Relaxed structures from a DFT study of Cl2 adsorbed on α-cristobalite SiO2(101) with 2.4 OSiMe3 and 2.4 OH per nm²

They can include metastable forms and reference structures, such as a clean host or a free molecule. Learned potentials proposed many of the starting structures, and made any amorphous part.

A slab (C12Cl2H48O64Si36), relaxed in r2SCAN+rVV10 with the first 40 atoms held:
162
Lattice="12.8567 0 0 -2.0524 12.6918 0 0 0 29" pbc="T T F"
H 7.08 2.814 5
H 3.353 5.987 5
H -0.375 9.16 5
H 8.755 12.333 5
H 1.73 0.184 5.474
H 10.859 3.357 5.474
H 7.132 6.53 5.474
H 3.405 9.703 5.474
O 5.86 1.102 6.332
O 2.133 4.275 6.332
O 11.262 7.448 6.332
O 7.535 10.621 6.332
Si 6.589 2.542 6.355
Si 2.862 5.715 6.355
Si -0.866 8.888 6.355
Si 8.264 12.061 6.355
Si 2.254 0.294 6.843
O 9.267 0.518 6.773
Si 11.383 3.467 6.843
O 5.539 3.691 6.773
Si 7.656 6.64 6.843
O 1.812 6.864 6.773
Si 3.929 9.813 6.843
O 10.941 10.037 6.773
O 0 2.816 6.898
O 9.129 5.989 6.898
O 5.402 9.162 6.898
O 1.675 12.335 6.898
Si 5.232 0.017 7.345
O 2.383 1.84 7.29
Si 1.505 3.19 7.345
O 11.512 5.013 7.29
Si 10.634 6.363 7.345
O 7.785 8.186 7.29
Si 6.907 9.536 7.345
O 4.058 11.358 7.29
O 7.806 2.577 7.414
O 4.078 5.75 7.414
O 0.351 8.923 7.414
O 9.48 12.096 7.414
Si 9.104 1.72 7.838
Si 5.377 4.892 7.845
Si 1.648 8.07 7.835
O 10.408 2.672 7.867
O 6.682 5.844 7.866
O 2.958 9.015 7.865
Si 10.778 11.235 7.854
O -0.774 12.191 7.865
O 5.284 0.642 8.834
O 10.673 6.993 8.832
O 6.963 10.157 8.838
O 1.494 3.795 8.859
O 8.888 1.113 9.314
O 5.186 4.296 9.332
O 1.418 7.49 9.316
O 10.591 10.638 9.343
O 5.919 8.206 10.228
O 2.11 11.408 10.203
Si 4.837 0.182 10.314
O 0.463 1.907 10.344
O 9.646 5.068 10.274
Si 10.272 6.56 10.332
Si 6.526 9.7 10.322
Si 1.116 3.383 10.382
O 3.651 6.952 10.603
O 11.091 0.559 10.688
O 7.388 3.791 10.726
Si 2.157 7.537 10.746
Si 9.589 1.134 10.765
Si 5.869 4.329 10.796
O -0.105 10.088 10.786
Si -1.61 10.673 10.824
O 3.734 1.207 10.891
O 9.156 7.571 10.912
O 5.392 10.703 10.884
O 0.04 4.393 11.055
Si 5.109 7.234 11.239
O 6.106 0.206 11.309
Si 12.546 0.875 11.326
O 9.67 2.645 11.347
O 2.436 3.433 11.313
Si 8.884 4.051 11.274
O 11.567 6.628 11.285
O 2.23 9.04 11.349
O 7.775 9.76 11.338
Si 1.398 10.426 11.282
O 5.9 5.835 11.393
O -1.528 12.187 11.391
O 8.709 0.21 11.744
O 1.324 6.602 11.747
Si 3.653 2.511 11.844
O 5.023 3.368 11.77
O 10.348 9.766 11.81
Si 5.305 12.016 11.827
Si -0.056 5.777 11.894
Si 9.008 8.865 11.879
O 5.01 7.867 12.727
O 12.457 1.429 12.846
O 8.913 4.61 12.802
H 4.639 8.748 12.835
O 1.454 11.076 12.768
H 1.072 11.95 12.898
H 11.965 2.236 13.029
H 8.563 5.484 13.004
H 0.04 8.639 13.231
O 3.42 2.016 13.355
O 8.731 8.351 13.367
O 5.114 11.557 13.353
O -0.273 5.56 13.475
H 7.617 1.929 13.699
H 11.282 8.361 13.868
H 5.904 1.595 13.965
H 4.094 4.979 14.132
C -0.515 8.337 14.121
H 2.464 6.948 14.167
H 1.071 3.811 14.315
C 6.898 1.502 14.405
H 6.282 9.691 14.497
H 9.769 0.061 14.572
H 5.406 3.931 14.669
Si 0.051 6.663 14.699
Si 3.256 2.743 14.848
Cl 10.209 3.294 14.802
H 7.375 5.905 14.846
Si 5.28 12.421 14.774
C 4.378 4.234 14.879
Si 8.238 8.219 14.943
H -0.331 9.099 14.883
H 0.884 2.214 15.032
H 5.779 8.09 15.024
C 1.462 3.139 15.08
H 9.124 5.88 15.131
C 1.874 6.75 15.063
C 6.516 8.878 15.184
H 6.936 2.118 15.307
C 7.049 12.364 15.346
C 8.199 6.406 15.365
H 2.248 5.837 15.523
H 9.632 10.151 15.625
H 7.384 11.364 15.616
H 3.104 11.601 15.582
H 2.054 7.572 15.763
H 4.364 4.725 15.855
H 3.202 0.575 16.031
C 9.446 9.147 16.015
C 4.123 11.601 15.974
H 1.281 3.595 16.056
H 10.935 6.098 16.122
H 10.406 8.637 16.089
H 4.419 10.561 16.125
H 9.221 0.31 16.226
H 4.807 1.298 16.164
C 3.742 1.516 16.158
C -0.838 6.107 16.233
H 6.404 9.253 16.204
Cl 11.052 2.484 16.428
H 8.016 6.278 16.436
H -0.527 5.101 16.522
H 4.114 12.094 16.949
H 9.044 9.252 17.027
H 3.476 1.914 17.141
H -0.592 6.78 17.059

A slab (C12Cl2H48O64Si36), relaxed in r2SCAN+rVV10 with the first 40 atoms held:
162
Lattice="12.8567 0 0 -2.0524 12.6918 0 0 0 29" pbc="T T F"
H 7.08 2.814 5
H 3.353 5.987 5
H -0.375 9.16 5
H 8.755 12.333 5
H 1.73 0.184 5.474
H 10.859 3.357 5.474
H 7.132 6.53 5.474
H 3.405 9.703 5.474
O 5.86 1.102 6.332
O 2.133 4.275 6.332
O 11.262 7.448 6.332
O 7.535 10.621 6.332
Si 6.589 2.542 6.355
Si 2.862 5.715 6.355
Si -0.866 8.888 6.355
Si 8.264 12.061 6.355
Si 2.254 0.294 6.843
O 9.267 0.518 6.773
Si 11.383 3.467 6.843
O 5.539 3.691 6.773
Si 7.656 6.64 6.843
O 1.812 6.864 6.773
Si 3.929 9.813 6.843
O 10.941 10.037 6.773
O 0 2.816 6.898
O 9.129 5.989 6.898
O 5.402 9.162 6.898
O 1.675 12.335 6.898
Si 5.232 0.017 7.345
O 2.383 1.84 7.29
Si 1.505 3.19 7.345
O 11.512 5.013 7.29
Si 10.634 6.363 7.345
O 7.785 8.186 7.29
Si 6.907 9.536 7.345
O 4.058 11.358 7.29
O 7.806 2.577 7.414
O 4.078 5.75 7.414
O 0.351 8.923 7.414
O 9.48 12.096 7.414
Si 9.104 1.725 7.832
Si 5.376 4.891 7.85
Si 1.647 8.067 7.84
O 10.412 2.671 7.866
O 6.681 5.845 7.866
O 2.956 9.015 7.867
Si 10.778 11.235 7.853
O -0.773 12.188 7.865
O 5.282 0.634 8.834
O 1.553 3.808 8.842
O 10.694 6.994 8.829
O 6.906 10.133 8.861
O 8.875 1.134 9.306
O 5.182 4.3 9.34
O 1.41 7.484 9.323
O 10.584 10.644 9.344
O 0.45 1.901 10.243
O 9.526 5.106 10.2
Si 4.812 0.213 10.316
Si 1.095 3.38 10.331
Si 10.212 6.568 10.307
O 5.798 8.267 10.323
O 2.09 11.432 10.25
Si 6.467 9.738 10.37
O 11.071 0.586 10.667
Si 9.584 1.199 10.749
O 3.58 6.912 10.703
O 3.701 1.26 10.835
O 7.333 3.766 10.801
Si 5.827 4.344 10.822
Si 2.089 7.518 10.783
O 9.118 7.629 10.83
O -0.131 10.108 10.814
Si -1.638 10.692 10.833
O -0.017 4.413 10.885
O 5.385 10.78 10.976
O 6.062 0.267 11.33
Si 12.537 0.91 11.269
O 9.687 2.716 11.308
Si 8.846 4.096 11.27
O 11.46 6.582 11.328
Si 5.04 7.236 11.314
Si 1.375 10.426 11.299
O 2.341 3.427 11.357
O 5.888 5.861 11.392
O 2.189 9.031 11.367
O 7.735 9.773 11.369
O -1.561 12.211 11.389
O 8.687 0.312 11.736
Si 3.59 2.52 11.844
O 4.929 3.426 11.796
Si -0.136 5.711 11.845
O 1.202 6.617 11.775
O 10.318 9.787 11.817
Si 8.985 8.872 11.861
Si 5.287 12.127 11.873
O 12.469 1.547 12.757
O 8.93 4.713 12.768
O 4.953 7.803 12.832
O 1.439 11.044 12.807
H 12.101 2.429 12.866
H 8.436 5.516 12.958
H 4.39 8.562 13.017
H 1.178 11.959 12.963
O 3.362 1.938 13.325
O 8.763 8.287 13.335
H 7.564 2.315 13.443
O -0.333 5.24 13.367
O 5.13 11.845 13.448
H -0.047 8.262 13.675
H 11.073 8.021 13.891
H 5.974 1.845 14.033
H 6.253 9.726 13.999
H 6.576 6.224 14.056
H 7.982 12.147 14.145
H 9.927 1.2 14.297
C 7.033 1.874 14.29
H 3.6 4.874 14.267
C -0.811 7.884 14.361
H 0.808 3.325 14.528
Si 7.701 0.175 14.674
C 9.573 0.258 14.723
H 5.063 4.024 14.762
Si -0.428 6.114 14.79
Si 7.988 8.138 14.796
Si 3.126 2.513 14.875
C 7.222 6.443 14.91
Cl 2.548 9.774 14.862
H 0.838 1.634 15.022
C 4.002 4.153 14.984
H 7.953 5.64 15.027
H 1.992 6.538 15.033
C 6.713 9.467 14.951
H 7.164 2.553 15.137
C 1.299 2.61 15.19
H 10.18 5.212 15.284
H -0.773 8.514 15.253
H 7.17 10.369 15.358
H 5.915 9.16 15.63
H 9.951 0.194 15.747
C 1.207 6.121 15.669
H 3.564 0.255 15.792
C 11.145 5.218 15.795
H 6.578 6.415 15.794
H 11.458 4.177 15.914
H 3.916 4.599 15.977
H 1.526 5.136 16.003
C 3.856 1.276 16.055
H 4.943 1.32 16.077
H 9.726 9.34 16.076
H 1.101 2.905 16.224
H 9.97 7.596 16.225
C 9.216 8.378 16.174
H 3.906 12.002 16.217
C 4.971 12.226 16.284
H 1.131 6.766 16.549
Cl 3.284 8.922 16.524
H 5.481 11.32 16.608
H 11.013 5.641 16.792
H 7.158 0.29 17.063
H 3.495 1.468 17.068
H 8.676 8.386 17.126

A slab (C12Cl2H48O64Si36), relaxed in r2SCAN+rVV10 with the first 40 atoms held:
162
Lattice="12.8567 0 0 -2.0524 12.6918 0 0 0 29" pbc="T T F"
H 7.08 2.814 5
H 3.353 5.987 5
H -0.375 9.16 5
H 8.755 12.333 5
H 1.73 0.184 5.474
H 10.859 3.357 5.474
H 7.132 6.53 5.474
H 3.405 9.703 5.474
O 5.86 1.102 6.332
O 2.133 4.275 6.332
O 11.262 7.448 6.332
O 7.535 10.621 6.332
Si 6.589 2.542 6.355
Si 2.862 5.715 6.355
Si -0.866 8.888 6.355
Si 8.264 12.061 6.355
Si 2.254 0.294 6.843
O 9.267 0.518 6.773
Si 11.383 3.467 6.843
O 5.539 3.691 6.773
Si 7.656 6.64 6.843
O 1.812 6.864 6.773
Si 3.929 9.813 6.843
O 10.941 10.037 6.773
O 0 2.816 6.898
O 9.129 5.989 6.898
O 5.402 9.162 6.898
O 1.675 12.335 6.898
Si 5.232 0.017 7.345
O 2.383 1.84 7.29
Si 1.505 3.19 7.345
O 11.512 5.013 7.29
Si 10.634 6.363 7.345
O 7.785 8.186 7.29
Si 6.907 9.536 7.345
O 4.058 11.358 7.29
O 7.806 2.577 7.414
O 4.078 5.75 7.414
O 0.351 8.923 7.414
O 9.48 12.096 7.414
Si 9.104 1.725 7.832
Si 5.376 4.891 7.85
Si 1.647 8.067 7.84
O 10.412 2.67 7.865
O 6.681 5.845 7.866
O 2.956 9.015 7.867
Si 10.778 11.235 7.853
O -0.772 12.188 7.865
O 5.282 0.634 8.834
O 1.554 3.808 8.842
O 10.696 6.993 8.829
O 6.906 10.134 8.861
O 8.872 1.139 9.309
O 5.18 4.301 9.34
O 1.41 7.481 9.323
O 10.585 10.644 9.344
O 0.486 1.881 10.244
O 9.556 5.082 10.195
Si 4.833 0.203 10.319
Si 1.114 3.368 10.332
Si 10.227 6.551 10.308
O 5.821 8.249 10.315
O 2.121 11.416 10.255
Si 6.482 9.723 10.37
O 11.086 0.601 10.639
Si 9.593 1.192 10.746
O 3.591 6.913 10.688
O 7.343 3.77 10.781
Si 5.834 4.338 10.819
Si 2.096 7.507 10.78
O 9.125 7.596 10.844
O -0.117 10.119 10.8
Si -1.631 10.684 10.83
O 3.718 1.238 10.854
O -0.007 4.385 10.897
O 5.395 10.751 10.993
O 6.095 0.26 11.316
Si 12.546 0.905 11.264
O 9.679 2.702 11.329
O 2.368 3.422 11.348
Si 8.853 4.089 11.266
O 11.483 6.57 11.319
Si 5.049 7.23 11.308
Si 1.388 10.418 11.298
O 5.888 5.851 11.4
O 2.187 9.016 11.373
O 7.759 9.759 11.358
O -1.572 12.197 11.404
O 8.721 0.276 11.728
Si 3.607 2.51 11.849
O 4.951 3.409 11.796
Si -0.121 5.693 11.845
O 1.223 6.591 11.77
O 10.341 9.756 11.808
Si 9 8.852 11.859
Si 5.308 12.111 11.873
O 12.464 1.548 12.748
H 12.097 2.432 12.85
O 8.923 4.72 12.759
O 4.958 7.807 12.821
O 1.447 11.033 12.808
H 8.437 5.533 12.932
H 4.39 8.562 13.004
H 1.189 11.948 12.965
O 3.37 1.941 13.332
O 8.777 8.281 13.338
H 7.55 2.309 13.429
O -0.326 5.231 13.368
O 5.143 11.844 13.449
H -0.032 8.245 13.684
H 11.085 8.015 13.891
H 5.966 1.836 14.034
H 6.564 6.236 14.05
H 6.261 9.722 14.001
H 7.997 12.173 14.148
H 9.923 1.225 14.296
C 7.028 1.871 14.283
H 3.6 4.872 14.284
C -0.803 7.871 14.366
H 0.807 3.309 14.531
Si 7.707 0.179 14.673
C 9.578 0.28 14.723
H 5.063 4.022 14.781
Si -0.432 6.099 14.793
Si 7.996 8.135 14.796
Cl 2.587 9.736 14.836
Si 3.128 2.507 14.883
C 7.213 6.447 14.904
C 6.737 9.478 14.948
H 0.844 1.617 15.019
C 4.001 4.149 15.001
H 7.936 5.636 15.016
H 7.161 2.557 15.125
H 1.986 6.513 15.059
C 1.3 2.595 15.192
H 10.168 5.205 15.266
H -0.766 8.5 15.258
H 7.211 10.384 15.327
H 5.951 9.193 15.649
H 9.955 0.222 15.748
C 1.195 6.097 15.687
H 3.558 0.248 15.803
C 11.13 5.2 15.781
H 6.568 6.421 15.788
H 11.437 4.156 15.889
H 3.913 4.593 15.995
H 1.508 5.11 16.021
C 3.858 1.268 16.061
H 4.946 1.303 16.076
H 9.736 9.317 16.089
H 1.095 2.884 16.226
H 9.971 7.571 16.227
C 9.221 8.358 16.179
H 3.92 11.979 16.208
C 4.979 12.224 16.282
Cl 3.345 8.851 16.471
H 1.115 6.74 16.568
H 5.506 11.33 16.612
H 10.995 5.611 16.784
H 7.146 0.293 17.059
H 3.505 1.464 17.076
H 8.679 8.362 17.13

A slab (C12Cl2H48O64Si36), relaxed in r2SCAN+rVV10 with the first 40 atoms held:
162
Lattice="12.8567 0 0 -2.0524 12.6918 0 0 0 29" pbc="T T F"
H 7.08 2.814 5
H 3.353 5.987 5
H -0.375 9.16 5
H 8.755 12.333 5
H 1.73 0.184 5.474
H 10.859 3.357 5.474
H 7.132 6.53 5.474
H 3.405 9.703 5.474
O 5.86 1.102 6.332
O 2.133 4.275 6.332
O 11.262 7.448 6.332
O 7.535 10.621 6.332
Si 6.589 2.542 6.355
Si 2.862 5.715 6.355
Si -0.866 8.888 6.355
Si 8.264 12.061 6.355
Si 2.254 0.294 6.843
O 9.267 0.518 6.773
Si 11.383 3.467 6.843
O 5.539 3.691 6.773
Si 7.656 6.64 6.843
O 1.812 6.864 6.773
Si 3.929 9.813 6.843
O 10.941 10.037 6.773
O 0 2.816 6.898
O 9.129 5.989 6.898
O 5.402 9.162 6.898
O 1.675 12.335 6.898
Si 5.232 0.017 7.345
O 2.383 1.84 7.29
Si 1.505 3.19 7.345
O 11.512 5.013 7.29
Si 10.634 6.363 7.345
O 7.785 8.186 7.29
Si 6.907 9.536 7.345
O 4.058 11.358 7.29
O 7.806 2.577 7.414
O 4.078 5.75 7.414
O 0.351 8.923 7.414
O 9.48 12.096 7.414
Si 9.101 1.722 7.833
Si 5.376 4.891 7.848
Si 1.648 8.068 7.841
O 10.41 2.669 7.867
O 6.681 5.845 7.866
O 2.957 9.015 7.866
Si 10.779 11.233 7.857
O -0.774 12.19 7.865
O 5.279 0.639 8.833
O 1.552 3.814 8.84
O 10.675 6.994 8.832
O 6.931 10.146 8.85
O 8.85 1.125 9.304
O 5.178 4.3 9.337
O 1.419 7.496 9.33
O 10.6 10.634 9.348
O 0.422 1.914 10.22
O 9.522 5.105 10.213
O 2.082 11.43 10.238
Si 4.808 0.208 10.311
Si 1.084 3.384 10.325
Si 10.203 6.571 10.316
O 5.808 8.257 10.263
Si 6.471 9.73 10.344
O 11.048 0.575 10.643
Si 9.563 1.183 10.746
O 3.584 6.934 10.722
O 3.699 1.25 10.845
O 7.326 3.764 10.805
Si 5.82 4.341 10.82
Si 2.092 7.54 10.794
O -0.018 4.424 10.886
O 9.111 7.623 10.866
O -0.136 10.128 10.877
Si -1.647 10.701 10.851
O 5.373 10.77 10.921
Si 12.508 0.923 11.247
O 6.061 0.26 11.324
O 9.674 2.701 11.299
Si 8.842 4.084 11.271
O 11.461 6.592 11.324
Si 5.063 7.249 11.289
Si 1.381 10.452 11.328
O 2.328 3.415 11.355
O 5.882 5.86 11.389
O 2.183 9.048 11.386
O 7.713 9.767 11.371
O -1.586 12.232 11.372
O 8.677 0.295 11.749
Si 3.58 2.516 11.845
O 4.917 3.426 11.792
Si -0.133 5.725 11.842
O 1.205 6.629 11.777
O 10.294 9.798 11.825
Si 5.279 12.098 11.845
Si 8.964 8.879 11.883
O 12.421 1.583 12.723
H 12.05 2.466 12.814
O 8.936 4.68 12.776
O 5.033 7.863 12.792
O 1.499 11.118 12.811
H 4.641 8.732 12.92
H 1.3 12.058 12.899
H 8.437 5.475 12.983
O 3.356 1.943 13.332
O -0.33 5.263 13.368
O 8.712 8.324 13.365
O 5.098 11.719 13.398
H 7.519 2.161 13.608
H -0.096 8.312 13.673
H 5.836 1.742 13.932
H 11.039 8.006 13.896
H 6.638 6.098 14.043
H 3.629 4.92 14.175
H 9.763 0.47 14.304
C 6.845 1.713 14.345
H 6.451 9.944 14.254
H 0.794 3.438 14.419
C -0.84 7.897 14.361
Cl -0.858 11.395 14.449
H 5.065 4.034 14.683
Si 5.341 12.671 14.749
Si -0.383 6.149 14.785
Si 7.969 8.055 14.824
Si 3.086 2.587 14.852
C 4.011 4.205 14.909
C 7.292 6.318 14.891
H 2.032 6.652 14.902
Cl 10.093 11.83 14.896
H 0.783 1.766 14.977
H 8.049 5.538 14.982
C 1.258 2.739 15.116
C 6.565 9.248 15.084
C 9.213 0.074 15.161
H 6.872 2.351 15.232
H 5.621 8.713 15.2
H -0.825 8.524 15.254
H 10.275 5.204 15.397
H 7.567 11.789 15.427
C 1.291 6.241 15.592
H 6.662 6.249 15.783
H 3.331 11.716 15.807
H 3.949 4.679 15.891
C 11.263 5.234 15.861
H 3.332 0.404 15.982
H 9.374 0.752 16.004
H 11.6 4.201 15.98
H 1.658 5.285 15.956
H 6.735 9.828 15.992
H 4.821 1.345 16.14
C 3.736 1.408 16.131
H 1.048 3.075 16.135
C 4.368 11.868 16.113
H 10 7.56 16.186
C 9.197 8.293 16.2
H 9.643 9.29 16.168
H 1.227 6.924 16.445
H 4.788 10.891 16.354
H 11.168 5.671 16.857
H 4.367 12.469 17.024
H 3.412 1.743 17.12
H 8.671 8.194 17.154

A slab (C12Cl2H48O64Si36), relaxed in r2SCAN+rVV10 with the first 40 atoms held:
162
Lattice="12.8567 0 0 -2.0524 12.6918 0 0 0 29" pbc="T T F"
H 7.08 2.814 5
H 3.353 5.987 5
H -0.375 9.16 5
H 8.755 12.333 5
H 1.73 0.184 5.474
H 10.859 3.357 5.474
H 7.132 6.53 5.474
H 3.405 9.703 5.474
O 5.86 1.102 6.332
O 2.133 4.275 6.332
O 11.262 7.448 6.332
O 7.535 10.621 6.332
Si 6.589 2.542 6.355
Si 2.862 5.715 6.355
Si -0.866 8.888 6.355
Si 8.264 12.061 6.355
Si 2.254 0.294 6.843
O 9.267 0.518 6.773
Si 11.383 3.467 6.843
O 5.539 3.691 6.773
Si 7.656 6.64 6.843
O 1.812 6.864 6.773
Si 3.929 9.813 6.843
O 10.941 10.037 6.773
O 0 2.816 6.898
O 9.129 5.989 6.898
O 5.402 9.162 6.898
O 1.675 12.335 6.898
Si 5.232 0.017 7.345
O 2.383 1.84 7.29
Si 1.505 3.19 7.345
O 11.512 5.013 7.29
Si 10.634 6.363 7.345
O 7.785 8.186 7.29
Si 6.907 9.536 7.345
O 4.058 11.358 7.29
O 7.806 2.577 7.414
O 4.078 5.75 7.414
O 0.351 8.923 7.414
O 9.48 12.096 7.414
Si 9.104 1.721 7.837
Si 5.376 4.892 7.848
Si 1.648 8.068 7.839
O 10.41 2.671 7.866
O 6.681 5.845 7.866
O 2.957 9.016 7.866
Si 10.779 11.234 7.851
O -0.774 12.19 7.866
O 5.27 0.661 8.825
O 1.536 3.809 8.842
O 10.677 6.998 8.831
O 6.932 10.145 8.851
O 8.888 1.109 9.31
O 5.172 4.301 9.336
O 1.423 7.492 9.325
O 10.597 10.616 9.334
O 9.552 5.117 10.238
O 2.088 11.437 10.2
Si 4.806 0.217 10.3
O 0.427 1.939 10.278
Si 1.084 3.413 10.345
Si 10.224 6.586 10.325
O 5.848 8.251 10.291
Si 6.497 9.73 10.351
O 11.069 0.561 10.709
O 3.61 6.934 10.688
Si 9.585 1.185 10.763
O 7.342 3.771 10.767
Si 5.834 4.333 10.811
Si 2.121 7.546 10.778
O -0.111 10.098 10.832
Si -1.619 10.684 10.817
O 3.693 1.235 10.875
O 0.013 4.477 10.906
O 9.127 7.636 10.873
O 5.392 10.763 10.932
O 6.07 0.261 11.3
Si 12.543 0.91 11.28
O 9.672 2.704 11.294
O 2.361 3.447 11.336
Si 8.849 4.088 11.274
O 11.488 6.637 11.324
Si 5.076 7.238 11.292
O 2.233 9.062 11.347
Si 1.402 10.446 11.285
O -1.533 12.213 11.334
O 5.887 5.845 11.399
O 7.75 9.792 11.364
O 8.682 0.299 11.758
Si 3.586 2.528 11.843
O 4.949 3.398 11.784
O 1.238 6.668 11.789
O 10.335 9.8 11.823
Si 5.287 12.106 11.827
Si -0.11 5.773 11.863
Si 8.993 8.895 11.885
O 12.515 1.626 12.726
O 8.889 4.674 12.784
O 5.012 7.837 12.799
O 1.495 11.11 12.77
H 1.292 12.048 12.848
H 4.624 8.708 12.925
H 8.39 5.474 12.972
O 3.334 1.988 13.345
O -0.305 5.38 13.405
O 8.745 8.359 13.373
O 5.062 11.735 13.384
H 12.147 1.13 13.469
H 7.489 2.102 13.6
H -0.048 8.436 13.673
H 5.763 1.814 13.851
H 11.08 8.14 13.908
H -0.966 10.735 13.853
H 3.571 5.026 14.031
H -0.651 12.491 13.993
H 6.661 6.162 14.102
H 6.431 9.935 14.148
C 6.747 1.724 14.309
H 0.71 3.406 14.368
C -0.795 8.036 14.367
H 5.031 4.171 14.528
C -1.052 11.61 14.487
Si 5.102 12.665 14.74
Si 3.073 2.721 14.828
C 3.983 4.345 14.781
Si -0.341 6.282 14.801
Si 7.988 8.132 14.835
Cl 10.065 11.906 14.785
C 7.334 6.388 14.934
H 2.074 6.801 14.893
H 8.103 5.618 15.003
C 6.569 9.315 15.034
C 1.249 2.852 15.136
H 0.812 1.851 15.194
H 6.79 2.367 15.19
H 5.639 8.771 15.211
H -0.774 8.66 15.263
H -0.569 11.441 15.445
Cl 9.089 0.077 15.483
H 10.316 5.378 15.46
C 1.34 6.394 15.593
H 3.046 11.662 15.594
H 3.952 4.861 15.743
H 6.729 6.314 15.843
C 11.311 5.403 15.91
H 6.748 9.986 15.875
H 11.632 4.366 16.036
H 1.715 5.442 15.963
C 4.056 11.796 15.988
H 3.365 0.605 16.08
H 1.073 3.329 16.104
C 3.748 1.624 16.171
H 4.834 1.578 16.194
H 10.03 7.719 16.212
C 9.203 8.425 16.212
H 9.608 9.438 16.165
H 4.478 10.808 16.177
H 1.28 7.082 16.442
H 11.235 5.856 16.9
H 3.997 12.333 16.934
H 3.41 2.008 17.137
H 8.675 8.323 17.165

A slab (C12Cl2H48O64Si36), relaxed in r2SCAN+rVV10 with the first 40 atoms held:
162
Lattice="12.8567 0 0 -2.0524 12.6918 0 0 0 29" pbc="T T F"
H 7.08 2.814 5
H 3.353 5.987 5
H -0.375 9.16 5
H 8.755 12.333 5
H 1.73 0.184 5.474
H 10.859 3.357 5.474
H 7.132 6.53 5.474
H 3.405 9.703 5.474
O 5.86 1.102 6.332
O 2.133 4.275 6.332
O 11.262 7.448 6.332
O 7.535 10.621 6.332
Si 6.589 2.542 6.355
Si 2.862 5.715 6.355
Si -0.866 8.888 6.355
Si 8.264 12.061 6.355
Si 2.254 0.294 6.843
O 9.267 0.518 6.773
Si 11.383 3.467 6.843
O 5.539 3.691 6.773
Si 7.656 6.64 6.843
O 1.812 6.864 6.773
Si 3.929 9.813 6.843
O 10.941 10.037 6.773
O 0 2.816 6.898
O 9.129 5.989 6.898
O 5.402 9.162 6.898
O 1.675 12.335 6.898
Si 5.232 0.017 7.345
O 2.383 1.84 7.29
Si 1.505 3.19 7.345
O 11.512 5.013 7.29
Si 10.634 6.363 7.345
O 7.785 8.186 7.29
Si 6.907 9.536 7.345
O 4.058 11.358 7.29
O 7.806 2.577 7.414
O 4.078 5.75 7.414
O 0.351 8.923 7.414
O 9.48 12.096 7.414
Si 9.103 1.722 7.833
Si 5.377 4.892 7.846
Si 1.648 8.066 7.838
O 10.41 2.67 7.867
O 6.681 5.846 7.866
O 2.956 9.014 7.866
Si 10.78 11.235 7.856
O -0.774 12.193 7.865
O 5.264 0.632 8.837
O 1.53 3.813 8.843
O 10.669 7.006 8.829
O 6.934 10.157 8.844
O 8.87 1.121 9.306
O 5.193 4.296 9.334
O 1.42 7.458 9.311
O 10.616 10.644 9.354
O 9.613 5.073 10.214
O 5.849 8.243 10.245
Si 4.84 0.2 10.335
O 0.508 1.891 10.282
Si 1.131 3.382 10.347
Si 10.251 6.556 10.322
Si 6.495 9.722 10.337
O 2.132 11.416 10.27
O 11.103 0.583 10.612
Si 9.604 1.161 10.737
O 7.385 3.773 10.749
O 3.63 6.896 10.651
Si 5.875 4.338 10.799
Si 2.141 7.509 10.752
Si -1.617 10.682 10.849
O 3.745 1.245 10.894
O 9.142 7.565 10.924
O -0.106 10.116 10.873
O 5.398 10.741 10.943
O 0.022 4.385 10.965
O 6.136 0.27 11.292
Si 12.547 0.901 11.267
O 9.706 2.672 11.311
O 2.418 3.454 11.316
Si 8.892 4.065 11.258
O 11.539 6.603 11.289
Si 5.091 7.229 11.254
O 2.244 9.021 11.307
O 7.761 9.753 11.334
Si 1.42 10.417 11.334
O 5.933 5.854 11.374
O -1.576 12.195 11.431
O 8.749 0.242 11.737
Si 3.645 2.541 11.846
O 5.003 3.416 11.789
O 1.279 6.604 11.766
O 10.332 9.761 11.819
Si 5.321 12.086 11.847
Si -0.08 5.735 11.857
Si 8.988 8.861 11.885
O 12.414 1.541 12.757
H 12.011 2.412 12.836
O 8.964 4.663 12.762
O 5.017 7.837 12.758
O 1.558 11.037 12.813
H 4.605 8.699 12.88
H 8.435 5.439 12.97
H 0.805 11.335 13.341
O 3.38 2.086 13.368
O -0.301 5.364 13.406
O 8.719 8.391 13.394
O 5.13 11.726 13.398
H 7.608 2.177 13.61
H -0.11 8.444 13.562
H 5.915 1.761 13.908
H 11.046 8.093 13.885
H 6.719 6.076 14.027
H 3.752 5.089 14.062
H 10.32 12.438 14.19
H 9.81 0.479 14.333
C 6.918 1.732 14.332
C -0.808 8.043 14.305
H 6.349 9.893 14.264
H 10.466 10.652 14.303
H 0.844 3.558 14.475
H 5.165 4.171 14.593
H 2.124 6.82 14.742
Si 3.16 2.815 14.823
C 4.122 4.397 14.824
Si -0.295 6.319 14.778
Si 7.956 8.075 14.835
C 10.618 11.6 14.812
Si 5.377 12.682 14.751
C 7.362 6.311 14.881
H 8.153 5.564 14.962
H 0.931 1.908 15.108
C 6.496 9.198 15.09
C 9.253 0.023 15.156
H 6.924 2.361 15.226
C 1.356 2.909 15.188
H 5.579 8.616 15.196
H -0.766 8.709 15.171
Cl -0.487 11.772 15.16
H 7.613 11.721 15.334
H 10.407 5.378 15.542
C 1.417 6.459 15.493
H 4.086 4.902 15.789
H 6.734 6.199 15.77
H 10.1 11.626 15.766
H 3.324 11.817 15.776
H 1.797 5.526 15.902
C 11.414 5.452 15.958
H 6.628 9.784 16
H 9.432 0.627 16.05
H 11.771 4.434 16.129
C 4.36 11.919 16.102
H 1.178 3.28 16.199
H 10.04 7.716 16.163
C 9.163 8.356 16.224
Cl 3.977 1.605 16.287
H 1.398 7.195 16.302
H 9.503 9.392 16.264
H 4.731 10.927 16.361
H 11.352 5.952 16.927
H 4.366 12.535 17.004
H 8.658 8.141 17.171
